Relaxed structures: P63mc CdSe(10-10) on Ama2 Sr2SnS4(100)

5 cells of CdSe(10-10) on 4 of Sr2SnS4(100), with [0001] along [001]; the film is strained by +3.2% and −4.6% in the plane and +1.0% along its normal. The learned potential PET-MAD placed the film on the substrate, for up to three pairs of terminations. DFT then relaxed up to 6 Å on each side of the interface, with the rest of the substrate held and the rest of the film rigid, and the same atoms of each slab alone.

The interface (60 Cd, 64 S, 60 Se, 16 Sn and 32 Sr atoms), relaxed in r2SCAN+rVV10:
232
Lattice="4.1895 5.9473 0 -16.8848 11.8945 0 0 0 56" pbc="T T F"
Sr -4.183 11.736 7.304
Sr -12.625 17.683 7.304
S 1.395 6.453 7.481
S -7.047 12.401 7.481
S -5.47 6.173 7.594
S -13.912 12.12 7.594
S -2.026 7.355 9.138
S -10.468 13.302 9.138
Sn -4.41 7.521 9.277
Sn -12.853 13.468 9.277
S 0.215 1.629 9.422
Sn -2.212 1.814 9.398
S -2.569 4.146 9.371
S -8.227 7.576 9.422
Sn -10.654 7.761 9.398
S -4.806 9.914 9.407
S -11.011 10.093 9.371
S -13.248 15.861 9.407
Sr 0.517 4.479 9.549
Sr -7.926 10.427 9.549
Sr -5.493 4.103 9.805
Sr -13.935 10.05 9.805
S -5.092 6.593 11.412
S 1.191 6.664 11.405
S -13.535 12.54 11.412
S -7.251 12.611 11.405
Sr -2.135 6.019 11.84
Sr -10.577 11.966 11.84
Sr 0.012 0.019 11.876
Sr -8.43 5.966 11.876
S -0.506 3.337 12.437
S -8.948 9.284 12.437
S -2.632 9.284 12.437
S -11.075 15.231 12.437
Sr -2.451 2.074 14.387
Sn -5.993 4.462 14.387
Sn 0.323 4.462 14.387
S -3.642 4.895 14.387
S 2.674 4.895 14.387
S -7.079 6.631 14.387
S -0.763 6.631 14.387
Sr -10.893 8.021 14.387
Sr -4.577 8.021 14.387
Sn -14.435 10.409 14.387
Sn -8.119 10.409 14.387
S -12.084 10.842 14.387
S -5.769 10.842 14.387
S -15.521 12.579 14.387
S -9.205 12.579 14.387
Sr -13.019 13.969 14.387
S -0.506 3.337 16.337
S -8.948 9.284 16.337
S -2.632 9.284 16.337
S -11.075 15.231 16.337
Sr -2.129 5.944 16.886
Sr 4.187 5.943 16.886
Sr -10.571 11.891 16.886
Sr -4.255 11.891 16.886
S -5.13 6.594 17.434
S 1.186 6.594 17.434
S -13.573 12.541 17.434
S -7.257 12.541 17.434
S 0.185 1.514 19.384
Sn -2.224 1.807 19.384
S -2.607 4.166 19.384
Sr -5.664 4.338 19.384
Sr 0.652 4.338 19.384
S -8.257 7.461 19.384
S -1.941 7.461 19.384
Sn -10.666 7.754 19.384
Sn -4.35 7.754 19.384
S -11.049 10.113 19.384
S -4.733 10.113 19.384
Sr -14.107 10.285 19.384
Sr -7.791 10.285 19.384
S -10.384 13.409 19.384
Sn -12.793 13.701 19.384
S -13.175 16.06 19.384
S 1.193 6.547 21.295
S -5.153 6.571 21.33
S -13.582 12.487 21.296
S -7.223 12.561 21.349
Sr 0 0.057 21.902
Sr -10.533 11.94 21.891
Sr -8.303 6.029 21.979
Sr -2.08 5.977 21.956
S -2.675 9.277 22.334
S -8.762 9.349 22.362
S -11.1 15.29 22.362
S -0.483 3.291 22.541
Sr -5.075 8.326 23.789
Sr -13.324 13.969 23.862
S -3.591 4.308 24.222
Sr -10.822 8.105 24.221
Sn 0.458 4.611 24.293
S 2.788 4.868 24.33
Sn -8.074 10.612 24.319
S -0.534 6.78 24.402
Sn -1.792 10.109 24.427
S -12.331 10.793 24.357
S -9.219 12.734 24.413
S -5.753 11.113 24.456
Sn -10.522 16.287 24.485
S -15.665 12.534 24.608
S -6.889 6.338 24.696
Sr -1.895 1.832 24.914
S -3.065 8.618 25.962
S -9.008 9.459 26.149
S -11.465 14.641 26.055
Sr -2.443 5.748 26.419
S -0.166 3.816 26.48
Sr -10.83 11.729 26.65
Se -8.336 6.754 28.062
Se -14.962 11.702 28.076
Se -1.937 1.629 28.171
Se -4.84 4.605 28.15
Se -11.784 9.194 28.248
Cd -12.34 15.585 28.289
Cd 0.854 5.381 28.367
Cd -2.295 8.599 28.443
Cd -5.544 10.77 28.853
Cd -8.894 13.273 29.311
Cd 0.424 1.449 29.387
Se -1.464 6.128 29.479
Cd -6.24 6.33 29.537
Cd -9.519 8.575 29.463
Se 2.219 3.528 29.596
Cd -2.871 3.672 29.581
Se -8.036 10.856 29.637
Se -11.469 13.261 29.563
Se -4.629 8.492 29.662
Cd -13.095 11.032 29.696
Se -0.008 0.72 31.963
Cd 2.644 4.496 32.018
Se -6.759 5.477 32.009
Cd -0.782 6.784 31.987
Se -10.143 7.854 31.987
Se -3.433 3.022 32.054
Cd -4.086 9.257 32.124
Se -13.563 10.148 32.098
Cd -7.464 11.62 32.133
Cd -10.934 13.941 32.084
Cd -1.16 2.665 33.341
Cd -4.537 5.044 33.341
Cd -7.914 7.423 33.341
Cd -11.291 9.802 33.341
Cd -14.668 12.181 33.341
Se 0.372 4.843 33.373
Se -3.005 7.222 33.373
Se -6.382 9.601 33.373
Se -9.759 11.98 33.373
Se -13.136 14.359 33.373
Se -1.721 1.869 35.805
Se -5.098 4.248 35.805
Cd 0.933 5.639 35.837
Se -8.475 6.627 35.805
Cd -2.444 8.018 35.837
Se -11.852 9.005 35.805
Cd -5.821 10.397 35.837
Se -15.229 11.384 35.805
Cd -9.198 12.776 35.837
Cd -12.575 15.155 35.837
Cd 0.528 1.476 37.128
Cd -2.848 3.854 37.128
Cd -6.225 6.233 37.128
Cd -9.602 8.612 37.128
Cd -12.979 10.991 37.128
Se 2.061 3.654 37.159
Se -1.316 6.033 37.159
Se -4.693 8.412 37.159
Se -8.07 10.791 37.159
Se -11.447 13.17 37.159
Se -0.033 0.679 39.592
Se -3.41 3.058 39.592
Cd 2.621 4.45 39.624
Se -6.787 5.437 39.592
Cd -0.756 6.828 39.624
Se -10.164 7.816 39.592
Cd -4.133 9.207 39.624
Se -13.54 10.195 39.592
Cd -7.51 11.586 39.624
Cd -10.887 13.965 39.624
Cd -1.16 2.665 40.914
Se 0.372 4.843 40.946
Cd -4.537 5.044 40.914
Se -3.005 7.222 40.946
Cd -7.914 7.423 40.914
Se -6.382 9.601 40.946
Cd -11.291 9.802 40.914
Se -9.759 11.98 40.946
Cd -14.668 12.181 40.914
Se -13.136 14.359 40.946
Se -1.721 1.869 43.379
Se -5.098 4.248 43.379
Cd 0.933 5.639 43.411
Se -8.475 6.627 43.379
Cd -2.444 8.018 43.411
Se -11.852 9.005 43.379
Cd -5.821 10.397 43.411
Se -15.229 11.384 43.379
Cd -9.198 12.776 43.411
Cd -12.575 15.155 43.411
Cd 0.553 1.509 44.648
Cd -2.824 3.888 44.648
Cd -6.2 6.267 44.648
Cd -9.577 8.646 44.648
Cd -12.954 11.025 44.648
Se 2.083 3.686 44.763
Se -1.294 6.064 44.763
Se -4.671 8.443 44.763
Se -8.048 10.822 44.763
Se -11.425 13.201 44.763
Se 0.011 0.744 47.139
Se -3.366 3.123 47.139
Se -6.742 5.502 47.139
Se -10.119 7.881 47.139
Se -13.496 10.26 47.139
Cd 2.621 4.453 47.279
Cd -0.756 6.832 47.279
Cd -4.133 9.211 47.279
Cd -7.51 11.59 47.279
Cd -10.887 13.969 47.279
Cd -0.848 3.108 47.822
Cd -4.225 5.487 47.822
Cd -7.602 7.866 47.822
Cd -10.979 10.245 47.822
Cd -14.356 12.623 47.822
Se 0.51 5.043 48.701
Se -2.867 7.422 48.701
Se -6.244 9.8 48.701
Se -9.621 12.179 48.701
Se -12.998 14.558 48.701

The strained slab of P63mc CdSe(10-10) alone (60 Cd and 60 Se atoms), relaxed in r2SCAN+rVV10:
120
Lattice="4.1895 5.9473 0 -16.8848 11.8945 0 0 0 34.56" pbc="T T F"
Se -1.586 2.069 6.956
Se -4.962 4.447 6.956
Se -8.339 6.826 6.956
Se -11.716 9.205 6.957
Se -15.093 11.584 6.956
Cd 1.248 6.085 7.842
Cd -2.129 8.464 7.842
Cd -5.506 10.843 7.842
Cd -8.883 13.222 7.842
Cd -12.26 15.601 7.842
Cd 0.534 1.49 8.369
Cd -2.843 3.869 8.369
Cd -6.22 6.248 8.369
Cd -9.596 8.627 8.369
Cd -12.974 11.005 8.369
Se 2.109 3.725 8.525
Se -1.267 6.104 8.525
Se -4.644 8.483 8.525
Se -8.021 10.861 8.525
Se -11.399 13.24 8.525
Se -0.007 0.716 10.889
Se -3.384 3.095 10.889
Se -6.761 5.474 10.889
Se -10.138 7.853 10.889
Se -13.515 10.231 10.889
Cd 2.653 4.491 11.015
Cd -0.724 6.87 11.015
Cd -4.101 9.249 11.015
Cd -7.478 11.628 11.015
Cd -10.855 14.007 11.015
Cd -1.16 2.663 12.244
Cd -4.537 5.042 12.244
Cd -7.914 7.421 12.244
Cd -11.291 9.8 12.244
Cd -14.668 12.179 12.244
Se 0.372 4.842 12.276
Se -3.005 7.221 12.276
Se -6.382 9.599 12.276
Se -9.759 11.978 12.276
Se -13.136 14.357 12.276
Se -1.721 1.867 14.708
Se -5.098 4.246 14.708
Cd 0.932 5.637 14.74
Se -8.475 6.625 14.708
Cd -2.445 8.016 14.74
Se -11.852 9.004 14.708
Cd -5.822 10.395 14.74
Se -15.229 11.383 14.708
Cd -9.199 12.774 14.74
Cd -12.575 15.153 14.74
Cd 0.528 1.474 16.03
Cd -2.849 3.853 16.03
Cd -6.226 6.232 16.03
Cd -9.603 8.611 16.03
Cd -12.98 10.989 16.03
Se 2.061 3.652 16.062
Se -1.316 6.031 16.062
Se -4.693 8.41 16.062
Se -8.07 10.789 16.062
Se -11.447 13.168 16.062
Se -0.033 0.677 18.495
Se -3.41 3.056 18.495
Cd 2.621 4.448 18.527
Se -6.787 5.435 18.495
Cd -0.756 6.827 18.527
Se -10.164 7.814 18.495
Cd -4.133 9.206 18.527
Se -13.541 10.193 18.495
Cd -7.51 11.585 18.527
Cd -10.887 13.963 18.527
Cd -1.16 2.663 19.817
Se 0.372 4.842 19.849
Cd -4.537 5.042 19.817
Se -3.005 7.221 19.849
Cd -7.914 7.421 19.817
Se -6.382 9.599 19.849
Cd -11.291 9.8 19.817
Se -9.759 11.978 19.849
Cd -14.668 12.179 19.817
Se -13.136 14.357 19.849
Se -1.721 1.867 22.281
Se -5.098 4.246 22.281
Cd 0.932 5.637 22.313
Se -8.475 6.625 22.281
Cd -2.445 8.016 22.313
Se -11.852 9.004 22.281
Cd -5.822 10.395 22.313
Se -15.229 11.383 22.281
Cd -9.199 12.774 22.313
Cd -12.575 15.153 22.313
Cd 0.553 1.508 23.551
Cd -2.824 3.887 23.551
Cd -6.201 6.266 23.551
Cd -9.578 8.645 23.551
Cd -12.955 11.023 23.551
Se 2.082 3.684 23.666
Se -1.295 6.063 23.666
Se -4.672 8.442 23.666
Se -8.049 10.821 23.666
Se -11.426 13.2 23.666
Se 0.011 0.743 26.042
Se -3.366 3.122 26.042
Se -6.743 5.5 26.042
Se -10.12 7.879 26.042
Se -13.497 10.258 26.042
Cd 2.621 4.452 26.182
Cd -0.756 6.831 26.182
Cd -4.133 9.21 26.182
Cd -7.51 11.588 26.182
Cd -10.887 13.967 26.182
Cd -0.848 3.106 26.725
Cd -4.225 5.485 26.725
Cd -7.602 7.864 26.725
Cd -10.979 10.243 26.725
Cd -14.356 12.622 26.725
Se 0.51 5.041 27.604
Se -2.867 7.42 27.604
Se -6.244 9.799 27.604
Se -9.621 12.178 27.604
Se -12.998 14.557 27.604
